Relaxed structures from a DFT study of Pb on Se's site in free-standing monolayer 2H-WSe2

They can include metastable forms and reference structures, such as a clean host or a free molecule. Learned potentials proposed many of the starting structures, and made any amorphous part.

A slab (PbSe71W36, charge +1, net moment 1 μB), relaxed in rev-vdW-DF2:
108
Lattice="19.8263 0 0 -9.9132 17.1701 0 0 0 19" pbc="T T F"
Se -0.022 1.913 7.351
Se -1.674 4.777 7.445
Se -8.268 16.201 7.447
Se 3.302 1.922 7.458
Se 6.609 1.914 7.498
Se 9.911 1.912 7.506
Se 13.213 1.914 7.496
Se 16.513 1.925 7.452
Se 1.653 4.734 7.482
Se 4.952 4.77 7.509
Se 8.254 4.773 7.512
Se 11.554 4.773 7.505
Se 14.853 4.778 7.487
Se -3.313 7.637 7.491
Se 0.002 7.627 7.495
Se 3.306 7.615 7.514
Se 6.604 7.63 7.52
Se 9.904 7.634 7.515
Se 13.208 7.637 7.502
Se -4.96 10.493 7.501
Se -1.649 10.491 7.498
Se 1.661 10.487 7.509
Se 4.962 10.489 7.521
Se 8.258 10.493 7.518
Se 11.559 10.493 7.507
Se -6.61 13.347 7.492
Se -3.298 13.35 7.494
Se 0.009 13.352 7.503
Se 3.315 13.353 7.51
Se 6.623 13.359 7.513
Se 9.91 13.352 7.503
Se -4.946 16.21 7.481
Se -1.644 16.216 7.496
Se 1.658 16.217 7.502
Se 4.967 16.22 7.5
Se 8.29 16.229 7.478
W 3.284 0.006 9.137
W 0.069 0.1 9.094
W 1.572 2.751 9.099
W -1.611 2.855 9.09
W -0.022 5.687 9.148
W 6.609 0.001 9.172
W 9.917 0.001 9.183
W 13.227 0.008 9.179
W 16.551 0.036 9.151
W 4.939 2.854 9.176
W 8.255 2.862 9.189
W 11.566 2.865 9.186
W 14.877 2.871 9.163
W 3.289 5.695 9.186
W 6.603 5.719 9.198
W 9.907 5.724 9.194
W 13.21 5.728 9.181
W 16.517 5.718 9.16
W -1.655 8.577 9.175
W 1.65 8.572 9.187
W 4.951 8.576 9.202
W 8.257 8.586 9.201
W 11.561 8.588 9.192
W 14.866 8.584 9.182
W -6.611 11.449 9.184
W -3.303 11.444 9.179
W 0.003 11.441 9.184
W 3.308 11.446 9.195
W 9.914 11.45 9.193
W 6.614 11.454 9.201
W -8.26 14.32 9.169
W -4.957 14.306 9.169
W -1.65 14.308 9.178
W 1.66 14.311 9.186
W 4.97 14.317 9.188
W 8.28 14.332 9.182
Se 3.248 1.877 10.83
Se 16.576 1.927 10.825
Se -1.644 4.731 10.828
Se 1.59 4.677 10.818
Se -0.008 7.599 10.847
Se -4.972 16.223 10.837
Se 4.987 16.24 10.849
Se -8.259 16.262 10.831
Se 8.321 16.309 10.817
Se 6.594 1.9 10.861
Se 9.914 1.907 10.867
Se 13.233 1.915 10.858
Se 4.942 4.753 10.87
Se 8.257 4.764 10.877
Se 11.565 4.77 10.87
Se 14.87 4.772 10.852
Se -3.304 7.619 10.854
Se 3.288 7.606 10.873
Se 6.604 7.626 10.883
Se 9.912 7.631 10.878
Se 13.218 7.632 10.868
Se -4.955 10.493 10.863
Se -1.652 10.484 10.861
Se 1.65 10.484 10.869
Se 4.957 10.493 10.88
Se 8.264 10.498 10.881
Se 11.568 10.497 10.873
Se -6.609 13.366 10.856
Se -3.306 13.356 10.857
Se 0.002 13.354 10.863
Se 3.313 13.362 10.87
Se 6.626 13.38 10.872
Se 9.923 13.37 10.864
Se -1.654 16.216 10.859
Se 1.662 16.222 10.864
Pb -0.029 1.922 11.649

A slab (PbSe161W81, charge +1, net moment 1 μB), relaxed in r2SCAN+rVV10:
243
Lattice="29.6926 0 0 -14.8463 25.7145 0 0 0 19" pbc="T T F"
Se -0.024 1.91 7.376
Se 3.297 1.918 7.485
Se 6.599 1.911 7.537
Se 23.089 1.911 7.533
Se 26.381 1.919 7.478
Se 1.65 4.728 7.509
Se -1.671 4.776 7.468
Se 4.946 4.762 7.547
Se 21.433 4.766 7.544
Se 24.727 4.771 7.519
Se -3.31 7.628 7.527
Se 0 7.617 7.531
Se 23.083 7.627 7.54
Se -4.954 10.481 7.547
Se -1.65 10.478 7.544
Se -9.898 19.042 7.548
Se -6.595 19.043 7.549
Se -11.547 21.894 7.529
Se -8.241 21.898 7.534
Se -4.942 21.903 7.548
Se 14.844 21.901 7.539
Se -13.2 24.744 7.472
Se -9.884 24.754 7.514
Se -6.59 24.762 7.538
Se 9.906 24.766 7.537
Se 13.224 24.774 7.505
Se 9.897 1.909 7.555
Se 13.196 1.908 7.562
Se 16.494 1.907 7.562
Se 19.792 1.907 7.554
Se 8.246 4.765 7.56
Se 11.544 4.765 7.567
Se 14.841 4.765 7.566
Se 18.138 4.765 7.559
Se 3.299 7.601 7.554
Se 6.596 7.616 7.568
Se 9.893 7.62 7.574
Se 13.191 7.622 7.573
Se 16.488 7.622 7.567
Se 19.785 7.623 7.556
Se 1.654 10.47 7.556
Se 4.949 10.466 7.572
Se 8.246 10.474 7.578
Se 11.542 10.477 7.578
Se 14.839 10.478 7.573
Se 18.137 10.479 7.564
Se 21.437 10.481 7.555
Se -6.601 13.335 7.555
Se -3.298 13.334 7.554
Se 0.005 13.331 7.56
Se 3.304 13.328 7.57
Se 6.6 13.329 7.578
Se 9.896 13.332 7.58
Se 13.192 13.334 7.576
Se 16.489 13.334 7.569
Se 19.789 13.334 7.561
Se -8.249 16.188 7.555
Se -4.947 16.189 7.555
Se -1.644 16.189 7.56
Se 1.657 16.188 7.567
Se 4.955 16.188 7.575
Se 8.252 16.191 7.578
Se 11.547 16.191 7.576
Se 14.842 16.189 7.568
Se 18.141 16.188 7.56
Se -3.293 19.045 7.556
Se 0.007 19.046 7.563
Se 3.307 19.047 7.569
Se 6.607 19.048 7.572
Se 13.196 19.048 7.563
Se 16.493 19.043 7.552
Se 9.906 19.052 7.571
Se -1.643 21.904 7.558
Se 1.656 21.905 7.564
Se 4.956 21.905 7.564
Se 8.258 21.907 7.559
Se 11.562 21.913 7.552
Se -3.294 24.764 7.554
Se 0.004 24.764 7.561
Se 3.303 24.763 7.56
Se 6.602 24.764 7.551
W 3.278 0.004 9.149
W 0.072 0.096 9.099
W 1.566 2.748 9.104
W -1.612 2.859 9.094
W 6.595 0.001 9.193
W 9.895 0 9.214
W 13.197 0.001 9.224
W 16.5 0.002 9.226
W 19.803 0.005 9.22
W 23.108 0.012 9.203
W 26.426 0.037 9.166
W 4.927 2.848 9.194
W 8.238 2.855 9.217
W 11.543 2.857 9.227
W 14.845 2.858 9.229
W 18.147 2.86 9.223
W 21.45 2.862 9.21
W 24.756 2.867 9.178
W -0.023 5.677 9.162
W 3.28 5.68 9.205
W 6.589 5.705 9.225
W 9.891 5.711 9.233
W 13.192 5.714 9.234
W 16.493 5.716 9.23
W 19.793 5.717 9.219
W 23.09 5.719 9.201
W 26.391 5.708 9.174
W -1.655 8.56 9.197
W 1.644 8.552 9.211
W 4.937 8.553 9.232
W 8.241 8.565 9.24
W 11.542 8.57 9.241
W 14.842 8.572 9.237
W 18.142 8.573 9.228
W 21.441 8.573 9.216
W 24.74 8.569 9.204
W -6.601 11.428 9.218
W -3.3 11.423 9.213
W -0.001 11.418 9.217
W 3.296 11.417 9.231
W 6.594 11.42 9.242
W 9.894 11.426 9.245
W 13.193 11.429 9.242
W 16.492 11.43 9.235
W 19.792 11.43 9.225
W -8.249 14.286 9.222
W -4.949 14.283 9.22
W -1.649 14.281 9.222
W 1.651 14.28 9.23
W 4.949 14.281 9.239
W 8.248 14.285 9.244
W 11.546 14.288 9.243
W 14.845 14.288 9.237
W 18.143 14.287 9.229
W -9.899 17.144 9.22
W -6.599 17.142 9.218
W -3.298 17.141 9.222
W 0.003 17.14 9.228
W 3.303 17.142 9.235
W 6.604 17.145 9.24
W 9.903 17.15 9.241
W 13.199 17.149 9.235
W 16.496 17.146 9.226
W -11.548 20.004 9.209
W -8.248 20.001 9.209
W -4.948 20 9.215
W -1.647 20 9.223
W 1.655 20.001 9.23
W 4.957 20.004 9.233
W 8.258 20.009 9.233
W 11.559 20.017 9.229
W 14.851 20.007 9.218
W -13.195 22.872 9.185
W -9.9 22.856 9.188
W -6.6 22.858 9.204
W -3.298 22.858 9.218
W 0.004 22.858 9.225
W 3.306 22.861 9.227
W 6.611 22.865 9.223
W 9.916 22.872 9.214
W 13.22 22.885 9.2
Se 3.232 1.873 10.824
Se 26.455 1.926 10.822
Se -1.64 4.722 10.825
Se 1.581 4.66 10.815
Se -0.011 7.579 10.85
Se -13.197 24.812 10.826
Se -9.918 24.77 10.837
Se 13.264 24.864 10.815
Se 6.574 1.895 10.866
Se 9.887 1.9 10.884
Se 13.194 1.903 10.892
Se 16.499 1.906 10.891
Se 19.806 1.91 10.883
Se 23.119 1.917 10.863
Se 4.927 4.739 10.874
Se 8.237 4.751 10.891
Se 11.542 4.757 10.897
Se 14.845 4.761 10.896
Se 18.148 4.763 10.889
Se 21.45 4.765 10.875
Se 24.749 4.763 10.85
Se -3.299 7.601 10.857
Se 3.275 7.582 10.881
Se 6.586 7.604 10.898
Se 9.891 7.612 10.903
Se 13.194 7.617 10.903
Se 16.496 7.619 10.897
Se 19.797 7.619 10.886
Se 23.096 7.617 10.873
Se -4.949 10.469 10.877
Se -1.653 10.458 10.874
Se 1.64 10.455 10.884
Se 4.938 10.459 10.899
Se 8.242 10.469 10.907
Se 11.545 10.474 10.908
Se 14.846 10.476 10.903
Se 18.146 10.477 10.895
Se 21.445 10.475 10.885
Se -6.598 13.331 10.885
Se -3.3 13.325 10.883
Se -0.003 13.321 10.887
Se 3.295 13.323 10.898
Se 6.596 13.328 10.906
Se 9.897 13.333 10.909
Se 13.198 13.336 10.906
Se 16.497 13.336 10.899
Se 19.796 13.335 10.891
Se -8.248 16.193 10.885
Se -4.949 16.189 10.885
Se -1.65 16.186 10.888
Se 1.649 16.187 10.896
Se 4.95 16.19 10.903
Se 8.252 16.195 10.906
Se 11.552 16.198 10.905
Se 14.85 16.197 10.898
Se 18.147 16.195 10.89
Se -3.301 19.048 10.885
Se 0.001 19.048 10.891
Se -9.898 19.055 10.877
Se -6.601 19.051 10.879
Se 3.304 19.051 10.897
Se 6.607 19.057 10.9
Se 9.91 19.064 10.898
Se 13.206 19.062 10.893
Se 16.501 19.058 10.884
Se -11.549 21.921 10.859
Se -8.255 21.911 10.865
Se -4.954 21.907 10.876
Se -1.651 21.906 10.887
Se 1.654 21.908 10.892
Se 4.961 21.914 10.892
Se 8.267 21.924 10.887
Se 11.573 21.941 10.88
Se 14.859 21.928 10.867
Se -6.61 24.762 10.868
Se -3.304 24.762 10.883
Se 0.001 24.764 10.89
Se 3.308 24.768 10.889
Se 6.618 24.776 10.88
Se 9.936 24.793 10.854
Pb -0.042 1.914 11.624

A slab (PbSe71W36, net moment 2 μB), relaxed in rev-vdW-DF2:
108
Lattice="19.8263 0 0 -9.9132 17.1701 0 0 0 19" pbc="T T F"
Se 0.002 1.908 7.426
Se 3.303 1.914 7.478
Se 6.608 1.911 7.503
Se 9.912 1.91 7.508
Se 13.217 1.911 7.5
Se 16.525 1.915 7.475
Se -1.657 4.765 7.475
Se 1.657 4.764 7.478
Se 4.958 4.77 7.503
Se 8.261 4.77 7.51
Se 11.564 4.77 7.509
Se 14.868 4.771 7.5
Se -3.307 7.63 7.501
Se 0.001 7.629 7.498
Se 3.307 7.629 7.503
Se 6.609 7.631 7.51
Se 9.912 7.631 7.512
Se 13.216 7.632 7.509
Se -4.958 10.492 7.508
Se -1.653 10.493 7.503
Se 1.653 10.493 7.503
Se 4.958 10.492 7.508
Se 8.261 10.492 7.509
Se 11.565 10.492 7.51
Se -6.611 13.353 7.503
Se -3.305 13.354 7.504
Se 0 13.355 7.504
Se 3.305 13.354 7.502
Se 6.612 13.353 7.501
Se 9.914 13.352 7.501
Se -8.267 16.214 7.477
Se -4.958 16.217 7.499
Se -1.653 16.217 7.504
Se 1.651 16.217 7.502
Se 4.959 16.217 7.497
Se 8.269 16.214 7.476
W 0.001 0.05 9.13
W -1.607 2.836 9.129
W 1.609 2.837 9.131
W 3.288 0.009 9.165
W 6.606 0.002 9.182
W 9.913 0 9.186
W 13.221 0.002 9.18
W 16.539 0.01 9.162
W 4.947 2.861 9.177
W 8.258 2.861 9.189
W 11.568 2.861 9.188
W 14.879 2.861 9.173
W -3.3 5.716 9.174
W 0 5.704 9.163
W 3.299 5.715 9.176
W 6.607 5.723 9.189
W 9.913 5.723 9.192
W 13.219 5.722 9.187
W -4.955 8.583 9.188
W -1.652 8.581 9.181
W 1.652 8.582 9.181
W 4.954 8.583 9.189
W 8.26 8.585 9.193
W 11.566 8.585 9.192
W -6.61 11.449 9.189
W -3.304 11.447 9.186
W 0 11.445 9.184
W 3.304 11.447 9.186
W 6.61 11.45 9.189
W 9.913 11.448 9.189
W -8.264 14.316 9.176
W -4.959 14.31 9.182
W -1.653 14.309 9.185
W 1.654 14.309 9.183
W 4.96 14.311 9.18
W 8.266 14.317 9.175
Se 3.26 1.905 10.844
Se 16.567 1.906 10.841
Se -1.629 4.732 10.842
Se 1.627 4.732 10.844
Se -8.281 16.255 10.844
Se 8.282 16.257 10.842
Se 6.595 1.907 10.865
Se 9.914 1.907 10.868
Se 13.231 1.907 10.861
Se 4.947 4.764 10.862
Se 8.258 4.768 10.872
Se 11.569 4.767 10.87
Se 14.879 4.764 10.859
Se -3.297 7.62 10.862
Se 0 7.614 10.852
Se 3.297 7.62 10.864
Se 6.605 7.63 10.872
Se 9.913 7.631 10.873
Se 13.221 7.629 10.87
Se -4.955 10.493 10.868
Se -1.651 10.488 10.864
Se 1.651 10.489 10.865
Se 4.955 10.494 10.868
Se 8.26 10.497 10.872
Se 11.566 10.496 10.871
Se -6.615 13.366 10.864
Se -3.307 13.357 10.865
Se 0.001 13.355 10.864
Se 3.308 13.358 10.864
Se 6.615 13.367 10.862
Se 9.913 13.365 10.861
Se -4.971 16.224 10.854
Se -1.656 16.218 10.865
Se 1.657 16.218 10.864
Se 4.972 16.225 10.851
Pb 0.001 1.908 11.574

A slab (PbSe161W81, net moment 2 μB), relaxed in r2SCAN+rVV10:
243
Lattice="29.6926 0 0 -14.8463 25.7145 0 0 0 19" pbc="T T F"
Se 0.002 1.905 7.454
Se 3.3 1.908 7.5
Se 6.596 1.907 7.53
Se 9.896 1.907 7.539
Se 13.196 1.906 7.542
Se 16.496 1.906 7.542
Se 19.796 1.906 7.538
Se 23.095 1.907 7.528
Se 26.394 1.909 7.496
Se -1.654 4.761 7.497
Se 1.654 4.76 7.499
Se 4.95 4.762 7.529
Se 8.247 4.762 7.538
Se 11.547 4.762 7.542
Se 14.846 4.762 7.544
Se 18.146 4.762 7.542
Se 21.444 4.762 7.537
Se 24.743 4.763 7.526
Se -3.301 7.617 7.528
Se 0.001 7.618 7.525
Se 3.301 7.616 7.53
Se 6.598 7.619 7.538
Se 9.897 7.619 7.543
Se 13.197 7.619 7.544
Se 16.496 7.619 7.544
Se 19.795 7.619 7.542
Se 23.094 7.619 7.537
Se -4.949 10.475 7.538
Se -1.65 10.476 7.533
Se 1.65 10.476 7.533
Se 4.949 10.474 7.539
Se 8.248 10.476 7.542
Se 11.547 10.476 7.544
Se 14.846 10.476 7.545
Se 18.146 10.476 7.544
Se 21.444 10.476 7.542
Se -6.599 13.333 7.542
Se -3.3 13.333 7.539
Se 0 13.333 7.538
Se 3.3 13.333 7.539
Se 6.599 13.333 7.542
Se 9.898 13.333 7.544
Se 13.197 13.334 7.544
Se 16.496 13.334 7.544
Se 19.795 13.333 7.544
Se -8.249 16.191 7.542
Se -4.95 16.19 7.541
Se -1.65 16.19 7.54
Se 1.65 16.19 7.54
Se 4.95 16.19 7.541
Se 8.249 16.191 7.542
Se 11.548 16.191 7.542
Se 14.846 16.191 7.542
Se 18.145 16.191 7.542
Se -9.9 19.048 7.539
Se -6.599 19.048 7.539
Se -3.3 19.048 7.54
Se 0 19.048 7.54
Se 3.3 19.048 7.54
Se 6.599 19.048 7.539
Se 9.899 19.048 7.538
Se 13.197 19.048 7.537
Se 16.496 19.048 7.538
Se -11.549 21.905 7.53
Se -8.249 21.905 7.534
Se -4.949 21.905 7.538
Se -1.65 21.905 7.54
Se 1.65 21.905 7.54
Se 4.949 21.905 7.538
Se 8.249 21.905 7.533
Se 11.551 21.905 7.529
Se 14.847 21.903 7.527
Se -13.199 24.759 7.499
Se -9.898 24.762 7.526
Se -6.599 24.763 7.534
Se -3.3 24.763 7.539
Se 0 24.763 7.541
Se 3.3 24.763 7.539
Se 6.598 24.763 7.533
Se 9.899 24.762 7.523
Se 13.201 24.759 7.498
W 0.001 0.043 9.133
W -1.611 2.835 9.132
W 1.612 2.836 9.134
W 3.283 0.009 9.174
W 6.593 0.003 9.194
W 9.894 0 9.202
W 13.196 0 9.205
W 16.497 0 9.205
W 19.798 0 9.202
W 23.099 0.002 9.191
W 26.411 0.01 9.17
W 4.937 2.857 9.187
W 8.242 2.856 9.201
W 11.545 2.857 9.206
W 14.846 2.857 9.207
W 18.148 2.857 9.206
W 21.451 2.857 9.2
W 24.756 2.856 9.183
W -3.293 5.705 9.184
W 0 5.695 9.172
W 3.292 5.704 9.186
W 6.594 5.712 9.2
W 9.895 5.713 9.206
W 13.196 5.714 9.208
W 16.497 5.714 9.208
W 19.798 5.713 9.205
W 23.098 5.712 9.198
W -4.945 8.567 9.2
W -1.649 8.566 9.192
W 1.649 8.566 9.193
W 4.945 8.567 9.201
W 8.245 8.57 9.207
W 11.546 8.571 9.209
W 14.846 8.571 9.209
W 18.147 8.571 9.209
W 21.447 8.57 9.205
W -6.597 11.427 9.206
W -3.298 11.426 9.202
W 0 11.425 9.199
W 3.298 11.426 9.202
W 6.597 11.427 9.206
W 9.897 11.428 9.208
W 13.196 11.429 9.209
W 16.496 11.429 9.209
W 19.796 11.428 9.208
W -8.248 14.286 9.207
W -4.948 14.285 9.205
W -1.65 14.284 9.204
W 1.65 14.284 9.204
W 4.948 14.285 9.205
W 8.248 14.286 9.207
W 11.547 14.287 9.208
W 14.846 14.287 9.209
W 18.146 14.287 9.208
W -9.899 17.145 9.206
W -6.599 17.144 9.205
W -3.299 17.143 9.205
W 0 17.142 9.205
W 3.299 17.143 9.205
W 6.599 17.144 9.205
W 9.899 17.145 9.206
W 13.197 17.146 9.205
W 16.496 17.146 9.206
W -11.549 20.006 9.201
W -8.25 20.003 9.202
W -4.95 20.001 9.204
W -1.65 20 9.205
W 1.65 20 9.205
W 4.95 20.001 9.204
W 8.25 20.003 9.202
W 11.55 20.006 9.201
W 14.846 20.004 9.2
W -13.201 22.868 9.186
W -9.902 22.86 9.194
W -6.601 22.859 9.2
W -3.301 22.858 9.204
W 0 22.858 9.205
W 3.301 22.858 9.204
W 6.602 22.859 9.199
W 9.902 22.861 9.192
W 13.203 22.868 9.185
Se 3.252 1.902 10.837
Se 26.441 1.903 10.834
Se -1.625 4.722 10.835
Se 1.623 4.722 10.836
Se 0 7.599 10.847
Se -13.219 24.804 10.837
Se -9.914 24.771 10.849
Se 9.915 24.772 10.845
Se 13.219 24.805 10.834
Se 6.581 1.905 10.859
Se 9.891 1.904 10.867
Se 13.195 1.904 10.871
Se 16.498 1.904 10.871
Se 19.802 1.905 10.867
Se 23.112 1.905 10.856
Se 4.938 4.756 10.856
Se 8.241 4.759 10.867
Se 11.544 4.761 10.871
Se 14.846 4.761 10.873
Se 18.149 4.761 10.871
Se 21.451 4.759 10.866
Se 24.755 4.755 10.853
Se -3.291 7.604 10.857
Se 3.29 7.604 10.859
Se 6.593 7.615 10.868
Se 9.894 7.617 10.872
Se 13.196 7.618 10.873
Se 16.497 7.618 10.873
Se 19.798 7.617 10.871
Se 23.1 7.614 10.867
Se -4.945 10.471 10.867
Se -1.647 10.467 10.863
Se 1.648 10.468 10.863
Se 4.945 10.471 10.868
Se 8.245 10.474 10.871
Se 11.546 10.476 10.873
Se 14.846 10.476 10.874
Se 18.147 10.476 10.873
Se 21.447 10.474 10.871
Se -6.597 13.332 10.871
Se -3.298 13.33 10.868
Se 0 13.329 10.867
Se 3.298 13.33 10.868
Se 6.597 13.332 10.871
Se 9.897 13.334 10.873
Se 13.197 13.335 10.873
Se 16.496 13.335 10.873
Se 19.796 13.334 10.873
Se -8.249 16.193 10.871
Se -4.949 16.191 10.87
Se -1.65 16.189 10.869
Se 1.65 16.189 10.869
Se 4.949 16.191 10.87
Se 8.248 16.193 10.871
Se 11.548 16.194 10.871
Se 14.846 16.194 10.871
Se 18.145 16.194 10.871
Se -3.3 19.049 10.869
Se 0 19.048 10.869
Se 3.3 19.049 10.869
Se -9.9 19.054 10.867
Se -6.601 19.051 10.868
Se 6.601 19.051 10.868
Se 9.901 19.054 10.867
Se 13.197 19.055 10.867
Se 16.495 19.054 10.867
Se -11.555 21.919 10.859
Se -8.254 21.911 10.863
Se -4.953 21.907 10.866
Se -1.651 21.906 10.869
Se 1.651 21.906 10.869
Se 4.953 21.907 10.867
Se 8.255 21.912 10.862
Se 11.556 21.921 10.857
Se 14.846 21.918 10.855
Se -6.606 24.765 10.863
Se -3.303 24.763 10.868
Se 0 24.762 10.87
Se 3.303 24.763 10.868
Se 6.607 24.765 10.862
Pb 0.001 1.905 11.546

A slab (PbSe71W36, charge -1, net moment 1 μB), relaxed in rev-vdW-DF2:
108
Lattice="19.8263 0 0 -9.9132 17.1701 0 0 0 19" pbc="T T F"
Se -0.003 1.893 7.486
Se 3.276 1.908 7.516
Se 6.597 1.908 7.517
Se 9.913 1.91 7.521
Se 13.228 1.909 7.517
Se 16.549 1.911 7.517
Se -1.653 4.784 7.486
Se 1.648 4.777 7.491
Se 4.948 4.763 7.514
Se 8.256 4.764 7.521
Se 11.567 4.764 7.52
Se 14.875 4.765 7.512
Se -3.304 7.637 7.504
Se 0 7.645 7.497
Se 3.303 7.633 7.507
Se 6.605 7.624 7.515
Se 9.912 7.623 7.516
Se 13.219 7.626 7.513
Se -4.955 10.492 7.507
Se -1.651 10.502 7.503
Se 1.653 10.502 7.505
Se 4.955 10.491 7.51
Se 8.258 10.485 7.51
Se 11.567 10.485 7.509
Se -6.603 13.348 7.503
Se 9.913 13.342 7.499
Se -3.302 13.359 7.506
Se 0.002 13.363 7.509
Se 3.305 13.36 7.508
Se 6.606 13.35 7.505
Se -8.254 16.2 7.49
Se -4.96 16.219 7.507
Se -1.653 16.222 7.514
Se 1.656 16.222 7.515
Se 4.965 16.222 7.51
Se 8.26 16.205 7.496
W 6.603 -0.002 9.194
W 9.914 0 9.197
W 13.225 0 9.195
W -1.582 2.899 9.166
W 1.577 2.883 9.167
W 4.939 2.858 9.191
W 8.254 2.856 9.2
W 11.572 2.857 9.2
W 14.886 2.861 9.19
W -3.295 5.729 9.182
W -0.005 5.736 9.176
W 3.292 5.725 9.185
W 6.6 5.719 9.196
W 9.912 5.718 9.199
W 13.224 5.721 9.195
W -4.953 8.586 9.189
W -1.651 8.595 9.182
W 1.651 8.594 9.183
W 4.952 8.585 9.191
W 8.258 8.58 9.194
W 11.567 8.58 9.193
W -6.606 11.444 9.187
W 6.607 11.445 9.189
W 9.914 11.439 9.186
W -3.303 11.451 9.187
W 0.001 11.454 9.186
W 3.304 11.451 9.188
W -4.955 14.308 9.186
W -1.652 14.311 9.191
W 1.654 14.311 9.191
W 4.958 14.31 9.188
W 8.263 14.3 9.176
W 11.567 14.298 9.175
W -6.625 17.149 9.185
W -9.901 17.162 9.164
W 6.628 17.157 9.188
Se 3.237 1.904 10.85
Se 6.589 1.904 10.876
Se 9.913 1.906 10.879
Se 13.238 1.906 10.876
Se 16.588 1.913 10.85
Se -1.626 4.776 10.871
Se 1.618 4.768 10.869
Se 4.937 4.764 10.871
Se 8.254 4.766 10.878
Se 11.571 4.767 10.877
Se 14.887 4.767 10.869
Se -3.296 7.633 10.865
Se -0.001 7.64 10.86
Se 3.294 7.631 10.867
Se 6.602 7.629 10.874
Se 9.913 7.629 10.875
Se 13.223 7.63 10.872
Se -4.954 10.494 10.868
Se -1.651 10.498 10.866
Se 1.651 10.498 10.867
Se 4.954 10.494 10.87
Se 8.26 10.491 10.87
Se 11.567 10.491 10.869
Se -6.61 13.356 10.864
Se -3.306 13.357 10.869
Se 0.001 13.357 10.87
Se 3.308 13.358 10.87
Se 6.613 13.358 10.866
Se 9.915 13.351 10.859
Se -8.274 16.214 10.867
Se -4.966 16.215 10.868
Se -1.655 16.217 10.874
Se 1.657 16.217 10.875
Se 4.97 16.218 10.87
Se 8.285 16.22 10.863
Pb -0.005 1.874 11.514
